Relaxed surfaces of MgGa2GeN4 (I-42m)

Miller indices refer to the conventional cell with roughly a = 4.6 Å, c = 8.9 Å. A slab's termination, or an adsorbate's site, needn't be the most stable one. Unless it was free, the lattice is the bulk crystal's, which may come from another functional.

A (102) slab (14 Ga, 7 Ge, 7 Mg and 28 N atoms), relaxed in r2SCAN:
56
Lattice="4.5775 0 0 0 12.7205 0 0 0 23.9738" pbc="T T F"
N 1.221 1.644 7.149
N 0.945 4.808 7.131
Mg 0.117 0.007 7.213
N 1.049 7.862 7.284
N 1.168 11.037 7.272
Ga 0.206 3.117 7.445
Ge 0.161 6.323 7.499
Ga 0.186 9.513 7.49
Ga 2.251 1.515 8.741
Mg 2.283 4.681 8.745
N 3.318 9.528 8.736
Ge 2.255 11.099 8.743
N 3.449 6.369 8.795
Ga 2.289 7.906 8.816
N 3.342 12.606 8.801
N 3.477 3.052 8.886
N 1.225 11.085 10.337
N 1.048 1.526 10.351
Ge 4.555 3.046 10.426
N 1.046 4.597 10.449
Mg 4.554 9.456 10.425
Ga 4.561 12.613 10.357
Ga 4.562 6.227 10.453
N 1.19 7.775 10.451
N 3.31 6.242 11.932
Mg 2.274 1.419 11.987
N 3.502 3.079 11.964
Ga 2.26 4.576 11.993
Ge 2.255 7.779 11.987
N 3.31 9.316 12.042
Ga 2.26 10.982 11.981
N 3.502 12.479 12.009
Mg 4.554 6.102 13.549
N 1.19 7.783 13.523
Ga 4.562 9.331 13.521
N 1.046 10.961 13.525
Ge 4.555 12.512 13.548
N 1.048 1.311 13.623
Ga 4.561 2.945 13.617
N 1.225 4.473 13.637
N 3.477 12.505 15.087
Ga 2.251 1.322 15.233
N 3.342 2.952 15.173
Ge 2.255 4.459 15.231
N 3.318 6.03 15.238
Ga 2.289 7.651 15.158
N 3.449 9.189 15.179
Mg 2.283 10.876 15.229
Ga 0.186 6.045 16.484
Ge 0.161 9.235 16.475
Ga 0.206 12.441 16.529
N 1.168 4.521 16.702
N 1.049 7.696 16.69
N 1.221 1.193 16.825
Mg 0.117 2.831 16.761
N 0.945 10.75 16.843

A (103) slab (20 Ga, 10 Ge, 10 Mg and 40 N atoms), relaxed in r2SCAN:
80
Lattice="4.5775 0 0 0 16.3272 0 0 0 26.7001" pbc="T T F"
Ge 0.301 2.253 7.319
N 1.039 3.901 7.549
N 2.681 11.372 8.043
Ga 0.251 5.508 8.061
N 1.221 7.08 8.149
Ga 2.354 13.275 8.125
N 3.309 14.886 8.066
Mg 2.323 0.304 8.237
Mg 0.313 8.827 8.403
N 3.467 2.058 8.564
N 1.521 10.582 8.74
Ga 2.349 3.598 8.964
Ga 4.463 11.655 9.171
N 3.365 5.246 9.263
N 0.886 13.297 9.33
Ge 4.453 14.828 9.515
Ge 2.336 6.798 9.577
N 0.988 0.013 9.824
N 3.438 8.294 9.932
Ga 4.564 1.653 10.194
Ga 2.337 9.861 10.379
N 1.224 3.149 10.563
N 3.516 11.3 10.814
Mg 0.029 4.804 10.904
Mg 2.231 12.918 10.953
N 1.289 6.447 11.133
N 3.469 14.575 11.101
Ga 2.241 16.057 11.357
Ga 0.027 7.901 11.494
N 3.325 1.353 11.671
N 1.073 9.509 11.83
Ge 2.286 2.854 12.079
Ge 0.009 10.993 12.261
N 3.357 4.343 12.469
N 1.043 12.502 12.549
Ga 2.303 5.982 12.728
Ga 4.554 14.141 12.667
N 1.208 15.643 12.952
N 3.533 7.462 13.09
Mg 4.574 0.943 13.269
Mg 2.286 9.075 13.432
N 1.244 2.556 13.61
N 3.496 10.702 13.748
Ga 0.015 4.035 13.972
Ga 2.265 12.204 14.033
N 1.068 5.674 14.231
N 3.332 13.843 14.151
Ge 2.297 15.352 14.439
Ge 4.575 7.164 14.621
N 3.362 0.508 14.871
N 1.037 8.665 15.029
Ga 2.316 2.116 15.206
Ga 4.529 10.287 15.343
N 3.578 3.571 15.568
N 1.18 11.77 15.599
Mg 4.52 13.427 15.747
Mg 2.318 5.214 15.797
N 1.227 15.045 15.886
N 3.513 6.869 16.137
Ga 0.049 0.157 16.321
Ga 2.276 8.365 16.506
N 1.149 1.724 16.768
N 3.277 10.004 16.876
Ge 0.047 3.22 17.123
Ge 2.165 11.517 17.185
N 1.076 4.772 17.437
N 3.175 13.048 17.37
Ga 2.175 14.69 17.529
Ga 0.06 6.42 17.736
N 3.81 15.763 17.96
N 1.178 7.96 18.136
Mg 2.601 1.191 18.297
Mg 0.034 9.714 18.463
N 3.509 2.938 18.551
Ga 2.54 4.509 18.639
N 1.021 11.459 18.634
Ga 0.066 13.07 18.575
N 0.393 14.973 18.657
N 3.328 6.117 19.151
Ge 2.589 7.765 19.381

A (110) slab (12 Ga, 6 Ge, 6 Mg and 24 N atoms), relaxed in r2SCAN with the first 16 atoms held:
48
Lattice="5.475 0 0 -1.648 5.2211 0 0 0 32.2354" pbc="T T F"
N 1.018 3.267 13.634
Ga 2.738 0 13.747
Ga -0.824 2.611 13.747
N 4.58 0.656 13.86
Ge 0 0 15.365
N 1.785 0.558 15.365
Mg 1.914 2.611 15.365
N 3.832 3.351 15.365
N 4.58 0.656 16.87
Ga 2.738 0 16.984
Ga -0.824 2.611 16.984
N 1.018 3.267 17.097
Mg 0 0 18.602
N 1.919 0.741 18.602
Ge 1.914 2.611 18.602
N 3.698 3.168 18.602
N 0.992 3.286 7.115
N 4.551 0.678 7.409
Ga -0.624 2.536 7.489
Ga 1.22 5.053 7.489
Mg 1.936 2.594 8.82
N 1.771 0.571 8.908
N 3.816 3.361 8.908
Ge -1.645 5.219 8.882
N 4.581 0.655 10.405
Ga -0.822 2.606 10.533
Ga 1.095 5.22 10.533
N 1.024 3.263 10.615
N 1.92 0.745 12.136
Ge 1.911 2.613 12.124
N 3.695 3.166 12.136
Mg -1.645 5.219 12.132
N 1.015 3.269 20.099
Ga 2.738 0.002 20.219
Ga 4.649 2.61 20.219
N 4.579 0.657 20.34
N 1.788 0.55 21.834
Mg 1.915 2.609 21.814
N 3.841 3.35 21.834
Ge -1.644 5.218 21.84
N 4.578 0.658 23.347
Ga -0.814 2.606 23.476
Ga 1.097 5.213 23.476
N 1.004 3.277 23.605
Ge 2.13 2.452 24.81
Mg -1.583 5.173 25.03
N 1.897 0.722 25.055
N 3.709 3.195 25.055

A (102) slab (22 Ga, 11 Ge, 11 Mg and 44 N atoms), relaxed in r2SCAN with the first 28 atoms held:
88
Lattice="4.5775 0 0 0 12.7205 0 0 0 30.33" pbc="T T F"
N 3.353 9.315 12.047
N 3.513 12.487 12.038
N 1.224 7.783 13.525
N 1.064 10.955 13.516
N 1.064 1.308 13.636
Ga 0 2.952 13.576
N 1.224 4.48 13.627
Mg 0 6.132 13.576
Ga 0 9.312 13.576
Ge 0 12.492 13.576
N 3.353 2.948 15.105
N 3.513 12.496 15.114
Ga 2.289 1.304 15.165
Ge 2.289 4.484 15.165
N 3.353 6.021 15.225
Ga 2.289 7.665 15.165
N 3.513 9.193 15.216
Mg 2.289 10.845 15.165
N 1.224 4.489 16.703
N 1.064 7.661 16.694
N 1.224 1.185 16.805
Mg 0 2.837 16.754
Ga 0 6.017 16.754
Ge 0 9.197 16.754
N 1.064 10.734 16.814
Ga 0 12.378 16.754
N 3.513 9.202 18.292
N 3.353 12.374 18.283
N 0.962 4.811 7.128
Mg 0.132 0.006 7.224
N 1.236 1.643 7.15
N 1.07 7.865 7.287
N 1.187 11.039 7.278
Ga 0.225 3.119 7.437
Ge 0.181 6.327 7.5
Ga 0.204 9.514 7.495
Ga 2.267 1.515 8.741
Mg 2.303 4.686 8.738
N 3.339 9.531 8.743
N 3.471 6.371 8.797
Ga 2.312 7.909 8.82
Ge 2.273 11.1 8.75
N 3.36 12.608 8.813
N 3.493 3.054 8.876
N 1.246 11.09 10.344
N 1.06 1.528 10.354
Ge 4.572 3.05 10.412
N 1.065 4.598 10.445
Mg 0.007 9.455 10.434
Ga 4.575 12.611 10.375
Ga 0.008 6.234 10.457
N 1.218 7.775 10.454
N 3.512 3.08 11.945
N 3.338 6.244 11.937
Mg 2.288 1.417 11.979
Ga 2.282 4.591 11.982
Ge 2.286 7.787 11.993
Ga 2.287 10.972 11.982
Ge 2.286 1.182 18.337
Ga 2.282 4.378 18.348
Ga 2.287 10.717 18.348
N 3.338 2.725 18.393
N 3.512 5.889 18.385
Mg 2.288 7.552 18.35
N 1.218 1.194 19.876
Ga 0.008 2.735 19.873
N 1.065 4.37 19.885
Ge 4.572 5.919 19.918
Mg 0.007 12.235 19.896
N 1.06 7.441 19.976
Ga 4.575 9.078 19.955
N 1.246 10.599 19.986
Ga 2.312 1.06 21.51
N 3.471 2.598 21.533
N 3.493 5.914 21.454
N 3.36 9.081 21.517
Mg 2.303 4.283 21.592
Ga 2.267 7.454 21.589
Ge 2.273 10.589 21.58
N 3.339 12.158 21.587
Ge 0.181 2.641 22.83
Ga 0.204 12.175 22.835
Ga 0.225 5.849 22.893
N 1.07 1.104 23.043
Mg 0.132 8.963 23.106
N 1.187 10.65 23.052
N 0.962 4.157 23.202
N 1.236 7.326 23.18
